Relaxed structures from a DFT study of P substituting for Ni at the Σ3 (112)[1-10] symmetric tilt grain boundary in CsCl-type NiAl

They can include metastable forms and reference structures, such as a clean host or a free molecule. Learned potentials proposed many of the starting structures, and made any amorphous part.

A slab (Al88Ni87P), relaxed in r2SCAN with the first 24 atoms held:
176
Lattice="8.0999 4.9602 0 -8.0999 4.9602 0 0 0 37.57" pbc="T T F"
Al -3.037 2.486 18.064
Al 1.013 2.486 18.064
Ni -7.087 4.933 18.107
Ni -3.037 4.933 18.107
Ni 1.013 4.933 18.107
Ni 5.063 4.933 18.107
Al -3.037 7.446 18.064
Al 1.013 7.446 18.064
Al -1.012 0.849 19.371
Ni -5.062 3.335 19.375
Ni -1.012 3.335 19.375
Ni 3.038 3.335 19.375
Al -5.062 5.809 19.371
Al -1.012 5.809 19.371
Al 3.038 5.809 19.371
Ni -1.012 8.295 19.375
Ni -7.087 4.955 20.629
Ni -3.037 4.955 20.629
Ni 1.013 4.955 20.629
Ni 5.063 4.955 20.629
Al -3.037 2.508 20.678
Al 1.013 2.507 20.678
Al -3.037 7.468 20.678
Al 1.013 7.468 20.678
P 3.036 5.758 5.758
Al -3.047 4.155 6.515
Al 1.194 4.156 6.545
Al 4.88 4.156 6.544
Al 1.019 9.115 6.514
Ni 1.086 6.569 6.58
Ni 4.986 6.57 6.58
Ni 1.032 1.631 6.674
Ni -3.06 6.591 6.674
Al -1.031 2.5 7.47
Al -0.995 7.46 7.468
Al 3.037 2.436 7.608
Ni -0.956 5.008 7.566
Ni 7.029 5.009 7.566
Al 3.036 7.448 7.607
Ni -5.064 4.967 7.661
Al 0.986 0.796 8.843
Ni -3.049 3.274 8.799
Ni 0.962 3.277 8.802
Ni 5.113 3.277 8.8
Al -3.012 5.756 8.842
Al 1.04 5.775 8.817
Al 5.035 5.775 8.818
Ni 1.022 8.234 8.799
Ni -1.018 1.701 9.933
Al 3.038 4.147 9.877
Al -1.023 4.16 9.922
Ni -1.007 6.661 9.932
Al -1.003 9.12 9.923
Al -5.063 4.141 9.966
Ni -5.063 6.624 9.964
Ni 3.038 6.636 10.018
Al -3.03 2.478 11.142
Al 1.008 2.472 11.134
Ni 1.017 4.944 11.111
Ni 5.059 4.944 11.111
Al -3.032 7.433 11.133
Al 1.005 7.438 11.141
Ni -7.09 4.948 11.155
Ni -3.035 4.948 11.155
Al -1.02 0.837 12.284
Ni -5.063 3.281 12.287
Ni -1.008 3.317 12.276
Ni 3.038 3.294 12.255
Al -5.062 5.784 12.302
Al -1.005 5.797 12.283
Al 3.038 5.771 12.307
Ni -1.016 8.277 12.277
Ni 1.009 1.666 13.483
Al -3.035 4.139 13.469
Al 1.017 4.141 13.455
Al 5.058 4.141 13.455
Ni -3.033 6.626 13.482
Ni 1.015 6.626 13.487
Ni 5.061 6.626 13.488
Al 1.011 9.1 13.469
Al -1.013 2.49 14.641
Al 3.038 2.482 14.637
Ni -5.062 4.96 14.626
Ni -1.007 4.975 14.619
Ni 3.038 4.963 14.634
Ni 7.083 4.975 14.619
Al -1.011 7.45 14.642
Al 3.038 7.441 14.651
Al 1.013 0.83 15.806
Ni -3.036 3.329 15.794
Ni 1.016 3.326 15.785
Ni 5.061 3.326 15.785
Al -3.037 5.79 15.806
Al 1.012 5.79 15.807
Al 5.064 5.79 15.807
Ni 1.013 8.289 15.794
Ni -1.012 1.652 17.015
Al -5.062 4.143 16.986
Al -1.011 4.143 16.982
Al 3.038 4.14 16.986
Ni -5.062 6.613 17.019
Ni -1.012 6.612 17.014
Ni 3.038 6.611 17.018
Al -1.013 9.103 16.982
Ni -1.012 1.668 21.723
Ni -5.062 6.629 21.724
Ni -1.012 6.629 21.723
Ni 3.038 6.629 21.723
Al -5.062 4.16 21.757
Al -1.012 4.16 21.757
Al 3.038 4.16 21.757
Al -1.012 9.12 21.757
Al 1.013 0.85 22.933
Al -3.037 5.81 22.933
Al 1.013 5.81 22.933
Al 5.063 5.81 22.933
Ni -3.036 3.347 22.957
Ni 1.014 3.347 22.956
Ni 5.063 3.347 22.957
Ni 1.013 8.307 22.957
Al -1.012 2.504 24.09
Al 3.038 2.504 24.09
Ni -5.061 4.99 24.106
Ni -1.012 4.99 24.106
Ni 3.038 4.99 24.106
Ni 7.089 4.99 24.106
Al -1.012 7.464 24.09
Al 3.038 7.464 24.09
Ni 1.013 1.689 25.272
Al -3.037 4.169 25.287
Al 1.013 4.169 25.287
Al 5.063 4.169 25.287
Ni -3.037 6.649 25.272
Ni 1.013 6.649 25.271
Ni 5.063 6.649 25.272
Al 1.013 9.129 25.287
Al -1.012 0.849 26.434
Ni -5.062 3.314 26.431
Ni -1.012 3.314 26.431
Ni 3.038 3.314 26.431
Al -5.062 5.809 26.434
Al -1.012 5.809 26.434
Al 3.038 5.809 26.434
Ni -1.012 8.274 26.431
Al -3.037 2.521 27.634
Al 1.013 2.521 27.634
Ni -7.087 5.018 27.626
Ni -3.037 5.019 27.626
Ni 1.013 5.019 27.626
Ni 5.063 5.019 27.626
Al -3.037 7.481 27.634
Al 1.013 7.481 27.634
Al -5.063 4.145 28.73
Al -1.013 4.145 28.73
Al 3.037 4.144 28.73
Al -1.013 9.105 28.73
Ni -1.012 1.665 28.764
Ni -5.062 6.625 28.764
Ni -1.012 6.625 28.764
Ni 3.038 6.625 28.764
Ni -3.038 3.359 29.966
Ni 1.011 3.359 29.967
Ni 5.061 3.359 29.967
Ni 1.011 8.319 29.966
Al 1.012 0.857 30.068
Al -3.038 5.817 30.068
Al 1.012 5.817 30.068
Al 5.062 5.817 30.068
Ni -5.063 4.914 30.918
Ni -1.013 4.914 30.918
Ni 3.037 4.914 30.918
Ni 7.087 4.914 30.918
Al -1.013 2.482 31.067
Al 3.037 2.482 31.067
Al -1.013 7.442 31.067
Al 3.037 7.443 31.067

A slab (Al88Ni87P), relaxed in r2SCAN with the first 24 atoms held:
176
Lattice="8.0999 4.9602 0 -8.0999 4.9602 0 0 0 37.57" pbc="T T F"
Al -3.037 2.486 18.064
Al 1.013 2.486 18.064
Ni -7.087 4.933 18.107
Ni -3.037 4.933 18.107
Ni 1.013 4.933 18.107
Ni 5.063 4.933 18.107
Al -3.037 7.446 18.064
Al 1.013 7.446 18.064
Al -1.012 0.849 19.371
Ni -5.062 3.335 19.375
Ni -1.012 3.335 19.375
Ni 3.038 3.335 19.375
Al -5.062 5.809 19.371
Al -1.012 5.809 19.371
Al 3.038 5.809 19.371
Ni -1.012 8.295 19.375
Ni -7.087 4.955 20.629
Ni -3.037 4.955 20.629
Ni 1.013 4.955 20.629
Ni 5.063 4.955 20.629
Al -3.037 2.508 20.678
Al 1.013 2.507 20.678
Al -3.037 7.468 20.678
Al 1.013 7.468 20.678
Al -3.039 4.103 6.502
Al 1.011 4.103 6.502
Al 5.061 4.103 6.503
Al 1.011 9.063 6.503
Ni 1.011 1.574 6.65
Ni -3.039 6.534 6.65
Ni 1.011 6.534 6.65
Ni 5.061 6.534 6.65
Al -1.014 2.48 7.5
Al 3.036 2.48 7.5
Al -1.014 7.44 7.501
Al 3.036 7.44 7.5
Ni -5.064 4.982 7.604
Ni -1.014 4.982 7.604
Ni 3.036 4.981 7.604
Ni 7.085 4.982 7.604
Al 1.012 0.807 8.839
Ni -3.038 3.287 8.804
Ni 1.012 3.287 8.804
Ni 5.062 3.287 8.804
Al -3.038 5.767 8.839
Al 1.012 5.767 8.839
Al 5.062 5.767 8.839
Ni 1.012 8.247 8.804
Ni -1.013 1.682 9.945
Al -5.063 4.146 9.934
Al -1.013 4.146 9.934
Al 3.037 4.146 9.934
Ni -5.062 6.643 9.945
Ni -1.013 6.642 9.945
Ni 3.037 6.643 9.945
Al -1.013 9.106 9.934
Al -3.038 2.472 11.134
Al 1.012 2.472 11.134
Ni -7.087 4.942 11.144
Ni -3.037 4.943 11.143
Ni 1.013 4.942 11.143
Ni 5.063 4.943 11.144
Al -3.037 7.432 11.134
Al 1.012 7.432 11.135
Al -1.012 0.829 12.291
Ni -5.062 3.303 12.278
Ni -1.012 3.302 12.278
Ni 3.038 3.303 12.278
Al -5.062 5.789 12.291
Al -1.012 5.789 12.291
Al 3.038 5.789 12.291
Ni -1.012 8.263 12.278
Ni 1.013 1.665 13.48
Al -3.037 4.14 13.465
Al 1.013 4.14 13.465
Al 5.063 4.14 13.465
Ni -3.037 6.625 13.48
Ni 1.013 6.625 13.48
Ni 5.063 6.625 13.48
Al 1.013 9.1 13.465
Al -1.012 2.484 14.644
Al 3.038 2.484 14.644
Ni -5.062 4.968 14.627
Ni -1.012 4.968 14.628
Ni 3.038 4.968 14.627
Ni 7.088 4.968 14.628
Al -1.012 7.444 14.644
Al 3.038 7.444 14.644
Al 1.013 0.831 15.806
Ni -3.037 3.327 15.789
Ni 1.013 3.327 15.789
Ni 5.063 3.327 15.789
Al -3.037 5.791 15.806
Al 1.013 5.791 15.806
Al 5.063 5.791 15.806
Ni 1.014 8.287 15.789
Ni -1.012 1.651 17.017
Al -5.062 4.142 16.985
Al -1.012 4.142 16.985
Al 3.038 4.142 16.985
Ni -5.062 6.612 17.018
Ni -1.013 6.612 17.016
Ni 3.037 6.612 17.018
Al -1.012 9.101 16.986
Ni -1.012 1.67 21.723
Ni -5.065 6.625 21.726
Ni -1.012 6.629 21.721
Ni 3.042 6.625 21.726
Al -5.062 4.157 21.755
Al -1.012 4.157 21.753
Al 3.038 4.156 21.754
Al -1.012 9.122 21.768
Al 1.005 0.845 22.942
Al -3.038 5.806 22.929
Al 1.014 5.806 22.929
Al 5.072 5.805 22.943
Ni -3.032 3.343 22.951
Ni 1.008 3.343 22.951
Ni 5.057 3.342 22.961
Ni 1.02 8.302 22.961
Al -1.012 2.492 24.101
Al 3.029 2.495 24.09
Ni -5.062 4.979 24.099
Ni -1.012 4.983 24.098
Ni 3.038 4.979 24.099
Ni 7.089 4.973 24.149
Al -1.012 7.459 24.087
Al 3.048 7.455 24.09
Ni 1.01 1.683 25.29
Al -3.033 4.154 25.278
Al 1.01 4.154 25.279
Al 5.054 4.162 25.295
Ni -3.049 6.636 25.258
Ni 1.025 6.636 25.259
Ni 5.067 6.644 25.292
Al 1.023 9.122 25.296
Ni -5.041 3.289 26.437
Ni 3.018 3.289 26.436
Al -5.059 5.781 26.43
Al -1.012 5.808 26.405
Al 3.036 5.782 26.429
Ni -1.012 8.281 26.428
Al -1.011 0.852 26.466
Ni -1.012 3.319 26.454
Ni -3.014 4.99 27.611
Ni 0.992 4.99 27.611
Al -3.052 7.469 27.606
Al 1.029 7.469 27.607
Al -3.024 2.503 27.672
Al 1.001 2.503 27.672
Ni -7.066 5 27.659
Ni 5.044 4.999 27.658
Al -5.034 4.094 28.745
Al 3.011 4.093 28.745
Ni -5.05 6.571 28.738
Ni 3.027 6.57 28.738
Ni -1.012 6.701 28.653
Al -1.011 9.126 28.72
Ni -1.011 1.694 28.824
Al -1.011 4.182 28.761
Ni 5.086 3.284 29.968
Ni -2.952 3.358 30.046
Ni 0.929 3.358 30.047
Al -3.025 5.792 29.998
Al 1.001 5.793 29.998
Ni 0.992 8.245 29.969
Al 1.018 0.81 30.088
Al 5.059 5.771 30.086
Ni -5.041 4.889 30.902
Ni 3.018 4.889 30.902
Al 3.026 2.452 31.046
Ni 7.087 4.812 30.956
Al -1.011 7.372 31.016
Al 3.051 7.412 31.045
Al -1.012 2.229 31.211
P -1.012 4.596 31.265
